Relaxed crystal structures

Nb3N2 (P63/mmc), relaxed in r2SCAN:
{"group": "P6_3/mmc", "cell": {"a": 3.017, "c": 15.738}, "sites": [["Nb", "2c", "1/3", "2/3", 0.25], ["Nb", "4f", "1/3", "2/3", 0.5779], ["N", "4e", 0, 0, 0.1635]]}

Nb3N2 (P63/mcm), relaxed in r2SCAN:
{"group": "P6_3/mcm", "cell": {"a": 5.166, "c": 10.788}, "sites": [["Nb", "12k", 0.3404, 0, 0.1165], ["N", "6g", 0.6694, 0, 0.25], ["N", "2b", 0, 0, 0]]}

Nb3N2 (P6322), relaxed in r2SCAN:
{"group": "P6_322", "cell": {"a": 5.185, "c": 10.876}, "sites": [["Nb", "12i", 0.3317, -0.007, 0.1309], ["N", "2a", 0, 0, 0], ["N", "4f", "1/3", "2/3", 0.9962], ["N", "2c", "1/3", "2/3", 0.25]]}

Nb3N2 (P-31m), relaxed in r2SCAN:
{"group": "P-31m", "cell": {"a": 5.232, "c": 41.658}, "sites": [["Nb", "6k", 0.3333, 0, 0.0332], ["Nb", "6k", 0.6672, 0, 0.0997], ["Nb", "6k", 0.3408, 0, 0.1661], ["Nb", "6k", 0.6659, 0, 0.2286], ["Nb", "6k", 0.3328, 0, 0.2884], ["Nb", "6k", 0.6661, 0, 0.3491], ["Nb", "6k", 0.3341, 0, 0.4091], ["Nb", "6k", 0.6659, 0, 0.47], ["N", "1a", 0, 0, 0], ["N", "2c", "1/3", "2/3", 0], ["N", "2e", 0, 0, 0.0665], ["N", "4h", "1/3", "2/3", 0.0663], ["N", "2e", 0, 0, 0.1339], ["N", "4h", "1/3", "2/3", 0.1316], ["N", "4h", "1/3", "2/3", 0.1974], ["N", "2e", 0, 0, 0.2584], ["N", "4h", "1/3", "2/3", 0.3187], ["N", "2e", 0, 0, 0.3791], ["N", "4h", "1/3", "2/3", 0.4396], ["N", "1b", 0, 0, 0.5]]}

Nb3N2 (C2/m), relaxed in r2SCAN:
{"group": "C2/m", "cell": {"a": 5.343, "b": 9.231, "c": 10.19, "beta": 99.8}, "sites": [["Nb", "4i", 0.3721, 0, 0.1241], ["Nb", "8j", 0.3778, 0.3348, 0.1254], ["Nb", "4i", 0.8058, 0, 0.3657], ["Nb", "8j", 0.7756, 0.3451, 0.3672], ["N", "2a", 0, 0, 0], ["N", "8j", 0.0804, 0.3334, 0.2452], ["N", "2d", 0.5, 0, 0.5], ["N", "4h", 0, 0.1708, 0.5]]}

Nb3N2 (P-31m), relaxed in r2SCAN:
{"group": "P-31m", "cell": {"a": 5.219, "c": 42.096}, "sites": [["Nb", "6k", 0.3333, 0, 0.0329], ["Nb", "6k", 0.3324, 0, 0.1007], ["Nb", "6k", 0.3417, 0, 0.1689], ["Nb", "6k", 0.6654, 0, 0.2308], ["Nb", "6k", 0.3329, 0, 0.2901], ["Nb", "6k", 0.6662, 0, 0.3504], ["Nb", "6k", 0.3343, 0, 0.4098], ["Nb", "6k", 0.6657, 0, 0.4703], ["N", "1a", 0, 0, 0], ["N", "2c", "1/3", "2/3", 0], ["N", "2e", 0, 0, 0.0668], ["N", "4h", "1/3", "2/3", 0.0668], ["N", "2e", 0, 0, 0.1355], ["N", "4h", "1/3", "2/3", 0.1335], ["N", "4h", "1/3", "2/3", 0.1998], ["N", "2e", 0, 0, 0.2604], ["N", "4h", "1/3", "2/3", 0.3202], ["N", "2e", 0, 0, 0.3801], ["N", "4h", "1/3", "2/3", 0.4401], ["N", "1b", 0, 0, 0.5]]}

Nb3N2 (P-31m), relaxed in r2SCAN:
{"group": "P-31m", "cell": {"a": 5.235, "c": 10.445}, "sites": [["Nb", "6k", 0.3402, 0, 0.1323], ["Nb", "6k", 0.6671, 0, 0.3814], ["N", "1a", 0, 0, 0], ["N", "2c", "1/3", "2/3", 0], ["N", "4h", "1/3", "2/3", 0.2582], ["N", "1b", 0, 0, 0.5]]}

Nb3N2 (C2/m), relaxed in r2SCAN:
{"group": "C2/m", "cell": {"a": 5.251, "b": 9.094, "c": 41.509, "beta": 92.42}, "sites": [["Nb", "4i", 0.3445, 0, 0.0334], ["Nb", "8j", 0.3444, 0.3334, 0.0333], ["Nb", "4i", 0.3672, 0, 0.1018], ["Nb", "8j", 0.3673, 0.3333, 0.102], ["Nb", "4i", 0.701, 0, 0.168], ["Nb", "8j", 0.7334, 0.3441, 0.168], ["Nb", "4i", 0.0775, 0, 0.2274], ["Nb", "8j", 0.0749, 0.3342, 0.2274], ["Nb", "4i", 0.7626, 0, 0.288], ["Nb", "8j", 0.7627, 0.3334, 0.2881], ["Nb", "4i", 0.1166, 0, 0.3488], ["Nb", "8j", 0.1161, 0.3335, 0.3488], ["Nb", "4i", 0.8037, 0, 0.4089], ["Nb", "8j", 0.8026, 0.333, 0.4089], ["Nb", "4i", 0.1562, 0, 0.47], ["Nb", "8j", 0.157, 0.3331, 0.47], ["N", "2a", 0, 0, 0], ["N", "4g", 0, 0.3335, 0], ["N", "4i", 0.0209, 0, 0.0676], ["N", "8j", 0.0233, 0.3325, 0.0676], ["N", "4i", 0.0435, 0, 0.1346], ["N", "8j", 0.0455, 0.3327, 0.1346], ["N", "8j", 0.3992, 0.3333, 0.1976], ["N", "4i", 0.4193, 0, 0.2579], ["N", "8j", 0.4395, 0.3333, 0.3184], ["N", "4i", 0.4596, 0, 0.3789], ["N", "8j", 0.4799, 0.3333, 0.4395], ["N", "2d", 0.5, 0, 0.5]]}

Nb3N2 (P6322), relaxed in r2SCAN:
{"group": "P6_322", "cell": {"a": 5.227, "c": 5.252}, "sites": [["Nb", "6g", 0.3287, 0, 0], ["N", "2b", 0, 0, 0.25], ["N", "2c", "1/3", "2/3", 0.25]]}

Nb3N2 (C2/c), relaxed in r2SCAN:
{"group": "C2/c", "cell": {"a": 9.153, "b": 5.299, "c": 10.638, "beta": 106.34}, "sites": [["Nb", "4c", 0.25, 0.25, 0], ["Nb", "8f", 0.0923, 0.746, -0.0022], ["Nb", "4e", 0, 0.587, 0.25], ["Nb", "8f", 0.3357, 0.575, 0.2509], ["N", "8f", 0.1254, 0.41, 0.1301], ["N", "8f", 0.4593, 0.4124, 0.1177]]}

Nb3N2 (R-3c), relaxed in PBEsol:
{"group": "R-3c", "cell": {"a": 5.228, "c": 15.439}, "sites": [["Nb", "18e", 0.3256, 0, 0.25], ["N", "12c", 0, 0, 0.3394]]}

Nb3N2 (C2/m), relaxed in PBEsol:
{"group": "C2/m", "cell": {"a": 5.216, "b": 9.036, "c": 41.196, "beta": 92.42}, "sites": [["Nb", "4i", 0.3444, 0, 0.0332], ["Nb", "8j", 0.3444, 0.3334, 0.0331], ["Nb", "4i", 0.3674, 0, 0.1018], ["Nb", "8j", 0.3675, 0.3333, 0.1019], ["Nb", "4i", 0.7094, 0, 0.1674], ["Nb", "8j", 0.7293, 0.34, 0.1674], ["Nb", "4i", 0.0768, 0, 0.2273], ["Nb", "8j", 0.0758, 0.3336, 0.2273], ["Nb", "4i", 0.7623, 0, 0.2881], ["Nb", "8j", 0.763, 0.3336, 0.2881], ["Nb", "4i", 0.1171, 0, 0.3487], ["Nb", "8j", 0.116, 0.3337, 0.3487], ["Nb", "4i", 0.8035, 0, 0.409], ["Nb", "8j", 0.8028, 0.3331, 0.409], ["Nb", "4i", 0.1564, 0, 0.4699], ["Nb", "8j", 0.1568, 0.3332, 0.4699], ["N", "2a", 0, 0, 0], ["N", "4g", 0, 0.3335, 0], ["N", "4i", 0.021, 0, 0.0673], ["N", "8j", 0.0233, 0.3326, 0.0673], ["N", "4i", 0.0444, 0, 0.1342], ["N", "8j", 0.0452, 0.3331, 0.1342], ["N", "8j", 0.3996, 0.3333, 0.198], ["N", "4i", 0.4195, 0, 0.2577], ["N", "8j", 0.4396, 0.3333, 0.3184], ["N", "4i", 0.4597, 0, 0.3789], ["N", "8j", 0.4799, 0.3333, 0.4394], ["N", "2d", 0.5, 0, 0.5]]}
